Relaxed surfaces of In3AsSe3 (Cm)

Miller indices refer to the conventional cell with roughly a = 14.2 Å, b = 4.2 Å, c = 7.4 Å, beta = 98.8°. A slab's termination, or an adsorbate's site, needn't be the most stable one. Unless it was free, the lattice is the bulk crystal's, which may come from another functional.

A (001) slab (4 As, 12 In and 12 Se atoms), relaxed in r2SCAN+rVV10 with the first 10 atoms held:
28
Lattice="7.2255 0 0 2.3846 7.952 0 0 0 28.5623" pbc="T T F"
As 1.367 1.757 12.044
As 2.56 5.733 12.044
In 3.87 1.006 12.377
In 5.062 4.982 12.377
Se 4.843 2.881 14.014
Se 6.035 6.857 14.014
In 7.331 2.135 14.281
In 8.524 6.111 14.281
Se 1.47 3.893 15.684
Se 2.662 7.869 15.684
Se 2.519 3.757 8.361
Se 3.758 7.327 8.358
In 2.84 1.337 8.772
Se 6.175 5.007 10.12
Se 5.137 1.24 10.159
In 1.223 3.981 10.597
In 2.564 7.848 10.569
Se 3.67 1.079 17.73
Se 4.764 5.107 17.781
In 7.233 4.093 17.919
In 6.309 0.554 17.981
As 8.549 6.096 18.991
In 6.081 6.867 19.223
As 7.056 2.278 19.723
In 2.339 1.766 20.027
In 3.441 5.249 20.249
Se 4.741 7.288 21.372
Se 3.693 3.187 21.647

A (010) slab (5 As, 15 In and 15 Se atoms), relaxed in r2SCAN+rVV10:
35
Lattice="7.2219 0 0 2.4151 13.6298 0 0 0 22.6418" pbc="T T F"
Se 0.499 2.143 6.14
As 2.107 5.881 6.809
Se 7.182 12.866 6.949
Se 5.011 9.196 7.193
In 7.057 0.12 7.463
In 2.16 3.413 7.531
In 4.365 6.822 7.58
In 8.327 6.86 9.095
Se 5.975 5.575 9.247
Se 8.222 9.387 9.157
In 3.484 9.864 9.168
As 3.682 12.528 9.219
In 6.119 13.448 9.18
Se 3.8 2.483 9.309
Se 7.075 2.45 11.321
In 2.262 3.272 11.321
As 2.242 5.888 11.321
In 4.745 6.665 11.321
Se 4.97 9.262 11.321
Se 7.297 12.458 11.321
In 2.496 13.536 11.321
Se 3.8 2.483 13.333
Se 5.975 5.575 13.395
As 3.682 12.528 13.423
In 8.327 6.86 13.546
Se 8.222 9.387 13.485
In 3.484 9.864 13.474
In 6.119 13.448 13.462
In 2.16 3.413 15.111
In 4.365 6.822 15.062
In 7.057 0.12 15.179
Se 5.011 9.196 15.448
Se 7.182 12.866 15.693
As 2.107 5.881 15.833
Se 0.499 2.143 16.501

A (001) slab (2 As, 6 In and 6 Se atoms), relaxed in r2SCAN+rVV10 with the first 6 atoms held:
14
Lattice="4.1509 0 0 -2.0755 6.921 0 0 0 27.0684" pbc="T T F"
Se 0 3.811 11.117
In 0 6.409 11.384
Se 0 0.29 12.787
Se 2.075 3.173 14.281
In 2.075 5.618 14.912
As 0 6.466 16.258
Se 2.075 4.339 7.13
In 2.075 6.701 7.942
As 2.075 0.814 9.07
In 2.075 3.425 9.517
In 2.075 2.147 16.634
Se 0 2.613 18.181
In 0 5.247 18.634
Se 2.075 5.888 19.966

A (20-1) slab (3 As, 9 In and 9 Se atoms), relaxed in r2SCAN+rVV10 with the first 10 atoms held:
21
Lattice="4.1509 0 0 2.0755 9.0893 0 0 0 29.6338" pbc="T T F"
As 4.151 7.559 11.459
In 4.151 0.051 11.634
Se 2.075 4.145 12.585
In 4.151 5.671 13.296
Se 4.151 0.721 14.204
In 2.075 2.318 14.451
Se 4.151 6.846 15.529
As 2.075 3.248 16.874
In 4.151 4.83 17.049
Se 2.075 8.924 18
Se 4.151 8.511 7.184
In 4.151 0.58 8.209
Se 2.075 5.123 8.319
In 4.151 6.361 9.119
Se 4.151 2.134 10.124
In 2.075 1.354 18.695
Se 4.151 5.522 19.588
In 2.075 7.123 19.964
Se 2.075 2.44 20.972
In 2.075 0.145 22.033
As 2.075 7.739 22.506

A (31-1) slab (4 As, 12 In and 12 Se atoms), relaxed in r2SCAN+rVV10 with the first 11 atoms held:
28
Lattice="8.3298 0 0 4.1497 8.3336 0 0 0 25.9754" pbc="T T F"
Se 8.446 6.13 11.343
Se 8.324 1.817 11.537
As 4.104 1.94 11.49
Se 3.948 6.303 11.455
In 4.117 4.188 12.825
In 8.281 4.055 12.919
In 8.142 8.159 13.056
Se 10.514 8.202 14.286
Se 1.867 0.041 14.398
As 6.172 4.011 14.433
Se 2.062 3.889 14.48
As 5.666 8.241 8.228
Se 9.706 4.025 8.347
Se 11.561 8.141 8.287
Se 5.726 4.224 8.528
In 3.267 5.452 9.068
In 2.011 1.978 9.822
In 6.269 1.985 9.951
In 6.234 6.368 10.017
In 6.663 1.874 15.972
In 5.876 6.082 16.005
In 9.92 6.217 16.015
In 2.886 0.696 16.871
Se 8.857 1.937 17.436
Se 3.723 6.169 17.448
As 7.841 6.565 17.618
Se 4.838 2.187 17.731
In 7.135 0.237 19.144

A (310) slab (4 As, 12 In and 12 Se atoms), relaxed in r2SCAN+rVV10 with the first 11 atoms held:
28
Lattice="7.2219 0 0 1.2076 9.2309 0 0 0 27.52" pbc="T T F"
In 2.234 2.334 11.313
Se 7.004 1.894 11.715
In 4.795 7.746 11.991
As 2.362 7.076 12.603
Se 3.777 3.237 13.299
In 7.199 0.035 13.413
Se 6.036 8.382 14.221
In 2.234 5.134 14.377
Se 7.004 4.694 14.779
In 3.587 1.314 15.056
As 1.155 0.645 15.667
Se 5.06 6.794 7.446
In 3.48 8.365 8.637
Se 8.231 8.211 8.704
As 2.161 3.968 9.238
In 4.43 5.114 9.254
Se 3.835 0.466 10.267
In 1.203 6.194 10.343
Se 6.03 5.5 11.298
Se 3.787 5.936 16.341
In 7.227 2.88 16.608
In 2.171 7.753 17.155
Se 4.792 1.989 17.265
In 3.431 4.07 18.277
Se 7.589 7.85 18.835
As 1.084 3.191 18.973
In 6.996 5.386 19.165
Se 4.655 5.337 20.12

A (201) slab (6 As, 18 In and 18 Se atoms), relaxed in r2SCAN+rVV10 with the first 16 atoms held:
42
Lattice="8.3018 0 0 -2.0755 10.8397 0 0 0 27.9612" pbc="T T F"
As 2.075 5.361 11.71
As 6.226 5.361 11.71
In 2.075 2.899 12.535
In 6.226 2.899 12.535
Se 2.075 9.396 12.598
Se 6.226 9.396 12.598
In 2.075 7.115 13.675
In 6.226 7.115 13.675
Se 0 2.584 14.12
Se 4.151 2.584 14.12
In 2.075 10.827 14.678
In 6.226 10.827 14.678
Se 0 6.338 15.169
Se 4.151 6.338 15.169
As 0 10.584 16.251
As 4.151 10.584 16.251
As 0.288 0.001 7.134
Se 4.139 3.878 8.133
Se -0.011 4.145 8.06
In 0.641 10.306 8.11
In 5.796 8.908 8.68
In 0.059 1.815 9.032
In 4.236 1.59 9.177
Se 3.587 7.896 9.153
Se -0.179 8.142 9.521
In 4.153 5.54 10.064
In 0.016 5.58 10.115
Se 6.333 1.051 10.694
Se 2.013 1.079 10.768
Se 2.321 3.717 16.808
Se 5.956 3.739 16.826
In 0.01 8.146 17.037
In 4.138 8.109 17.05
In 2.241 1.546 18.181
In 6.049 1.552 18.172
In 1.628 5.094 18.712
In 6.666 5.1 18.736
Se 2.061 7.668 18.702
Se 6.239 7.68 18.684
Se -0.007 1.785 19.738
Se 4.148 1.165 19.843
As 0.007 4.064 20.535

A (10-1) slab (4 As, 12 In and 12 Se atoms), relaxed in r2SCAN+rVV10 with the first 11 atoms held:
28
Lattice="4.1509 0 0 0 14.4525 0 0 0 28.9516" pbc="T T F"
In 2.075 1.1 11.621
In 2.075 8.48 11.565
In 0 4.641 11.807
Se 0 11.92 13.981
As 2.075 1.054 14.216
Se 2.075 8.139 14.199
Se 0 4.894 14.317
In 0 2.455 14.971
In 0 9.527 15.026
In 2.075 13.068 15.212
Se 2.075 5.895 17.386
Se 2.075 6.332 6.914
Se 0 9.875 7.325
In 0 7.093 8.149
In 2.075 10.504 8.728
Se 2.075 3.557 10.611
Se 0 14.331 10.743
As 0 7.119 10.782
Se 2.075 11.016 11.141
Se 0 2.19 17.636
As 0 9.419 17.683
Se 2.075 13.344 17.772
In 2.075 10.895 18.021
In 2.075 3.486 18.589
In 0 6.943 18.641
Se 0 7.228 21.141
As 2.075 3.15 21.196
In 0 4.696 21.326

A (511) slab (5 As, 15 In and 15 Se atoms), relaxed in r2SCAN+rVV10 with the first 14 atoms held:
35
Lattice="8.3298 0 0 4.2056 11.772 0 0 0 25.0756" pbc="T T F"
Se 4.004 7.266 11.337
In 6.242 2.953 11.362
As 8.297 1.345 11.533
In 2.076 2.858 11.496
Se 8.502 7.377 11.51
In 6.13 8.607 11.558
Se 4.187 1.296 11.655
In 4.173 5.887 13.446
Se 10.266 10.2 13.42
As 6.228 4.279 13.617
In 8.337 5.792 13.579
Se 6.433 10.312 13.594
In 12.391 11.542 13.641
Se 2.118 4.231 13.739
Se 7.992 1.345 7.465
Se 4.327 1.562 7.579
In 1.947 2.136 7.837
Se 6.024 4.391 9.242
As 6.279 9.842 9.248
Se 2.195 4.44 9.373
In 4.161 11.355 9.393
In 8.326 11.448 9.388
Se 10.372 9.962 9.619
In 8.189 5.413 9.83
In 5.971 2.292 15.189
In 10.561 8.63 15.443
In 6.058 8.514 15.475
Se 8.352 1.427 15.834
Se 8.328 7.173 15.781
As 4.114 6.892 15.889
Se 3.729 1.816 16.184
In 8.416 11.285 17.027
In 12.25 11.142 17.342
Se 6.219 10.031 17.775
As 10.232 9.76 17.968

A (201) slab (9 As, 27 In and 27 Se atoms), relaxed in r2SCAN+rVV10 with the first 24 atoms held:
63
Lattice="11.0366 0 0 2.3418 12.2306 0 0 0 27.9612" pbc="T T F"
As 5.655 1.03 11.71
As 6.436 5.107 11.71
As 7.217 9.184 11.71
In 3.238 1.493 12.535
In 4.018 5.57 12.535
In 4.799 9.647 12.535
Se 9.618 0.272 12.598
Se 10.399 4.348 12.598
Se 11.18 8.425 12.598
In 7.378 0.701 13.675
In 8.158 4.777 13.675
In 8.939 8.854 13.675
Se 3.318 3.591 14.12
Se 4.099 7.668 14.12
Se 4.88 11.745 14.12
In 11.024 0.002 14.678
In 11.805 4.079 14.678
In 12.586 8.156 14.678
Se 7.005 2.885 15.169
Se 7.786 6.962 15.169
Se 8.566 11.039 15.169
As 11.176 2.086 16.251
As 11.957 6.163 16.251
As 12.737 10.24 16.251
In 7.01 5.193 6.94
As 1.749 8.923 7.082
As 2.21 11.354 7.054
Se 6.378 11.508 7.985
Se 4.936 3.254 8.075
Se 5.655 7.509 8.123
In 9.155 0.239 8.616
In 10.715 8.565 8.619
Se 8.76 2.705 8.913
Se 9.388 6.445 8.922
In 3.299 7.953 9.03
In 4.049 11.724 8.962
In 2.932 3.663 9.497
Se 10.216 10.7 9.979
In 7.636 11.214 10.139
In 6.527 2.953 10.191
In 7.192 7.103 10.177
Se 1.469 1.786 10.511
Se 2.237 5.931 10.536
Se 3.028 9.998 10.722
Se 4.655 5.175 16.796
Se 5.769 9.503 16.79
In 8.725 2.425 17.143
In 9.572 6.597 17.069
In 10.334 10.786 17.162
Se 4.3 1.704 17.532
In 3.6 9.976 18.036
In 1.856 2.017 18.284
In 2.612 5.708 18.258
Se 8.641 4.686 18.63
In 6.242 5.718 18.612
Se 7.856 0.581 18.691
Se 9.599 8.68 18.65
In 6.541 11.842 18.908
In 7.02 9.158 19.1
Se 3.866 11.994 19.679
Se 1.459 4.056 19.795
Se 3.329 7.882 19.751
As 5.579 7.371 20.516
